Relaxed point defects in LaInO3 (Pnma)

Each is one defect in a periodic cell, named by the atoms that it adds and removes. Nearby atoms may have rearranged, and its site needn't be the most stable one. Unless it was free, the lattice is the bulk crystal's, which may come from another functional.

One In vacancy (In15La16O48, net moment 1 μB), relaxed in r2SCAN:
79
Lattice="0 0 11.4683 -5.9496 8.2524 5.7341 0 -16.5048 -11.4683" pbc="T T T"
O -0.212 -14.306 -9.18
O -1.166 -12.821 -6.803
O -2.641 -10.328 -6.374
La -0.285 -10.371 -5.625
O -4.691 -8.609 -4.762
O -1.752 -8.728 -4.071
O -1.771 -11.905 -3.988
O -0.275 -14.439 -3.505
O -0.312 -6.147 -3.472
La -3.209 -10.248 -3.08
In -0.03 -8.24 -2.891
La -2.657 -6.099 -2.838
O -5.164 -9.152 -1.868
O -4.398 -8.068 -1.789
O -4.135 -4.598 -1.742
O -1.364 -7.708 -1.246
O -1.224 -4.653 -1.151
O -1.164 -12.863 -1.075
O -2.726 -10.267 -0.69
O -2.772 -2.039 -0.644
La -5.71 -6.206 -0.098
In -2.985 -12.32 0.029
In -2.948 -4.101 0.008
La -0.305 -10.369 0.092
In -2.929 -8.278 0.099
La -0.351 -1.792 0.231
O -3.27 -6.216 0.572
O -4.789 -8.701 1.095
O -4.852 -0.433 1.084
O -4.714 -3.641 1.177
O -1.763 -11.764 1.706
O -1.962 -0.414 1.739
O -1.767 -8.763 1.767
O -1.728 -3.529 1.76
O -0.345 -6.203 2.09
La -3.29 -10.308 2.831
La -3.319 -1.996 2.781
In -0.023 -12.313 2.896
In -5.945 -8.23 2.91
La -2.711 -6.163 2.917
In -5.928 -4.14 2.91
In -5.916 4.177 2.929
La -2.437 1.816 2.961
O -5.732 -2.053 3.492
O -4.071 -7.799 3.863
O -4.115 -4.579 3.982
O -4.238 0.459 4.037
O -4.153 3.563 4.027
O -1.19 -7.598 4.541
O -1.064 -4.399 4.589
O -1.322 0.603 4.792
O -2.703 -2.016 5.102
La -5.652 2.024 5.51
In -2.923 -8.225 5.651
In -2.962 -4.073 5.703
In -3 4.114 5.737
In -3.032 0.049 5.833
La -5.613 -6.263 5.854
La -0.393 -1.984 5.922
O -3.136 -6.13 6.323
O -3.376 2.125 6.525
O -4.726 -3.603 6.884
O -4.798 -0.513 6.873
O -4.739 4.862 6.978
O -1.786 -3.653 7.496
O -1.772 -0.55 7.527
La -3.3 -2.09 8.541
In -5.921 3.986 8.493
In -5.94 0.039 8.606
La -2.619 2.148 8.778
O -5.676 -2.02 9.28
O -4.179 0.602 9.712
O -4.167 3.804 9.691
O -1.165 0.497 10.399
La -5.659 2.156 11.446
In -3.055 0.038 11.451
O -3.278 2.127 12.086
O -4.794 4.689 12.615
O -5.67 6.22 15.049
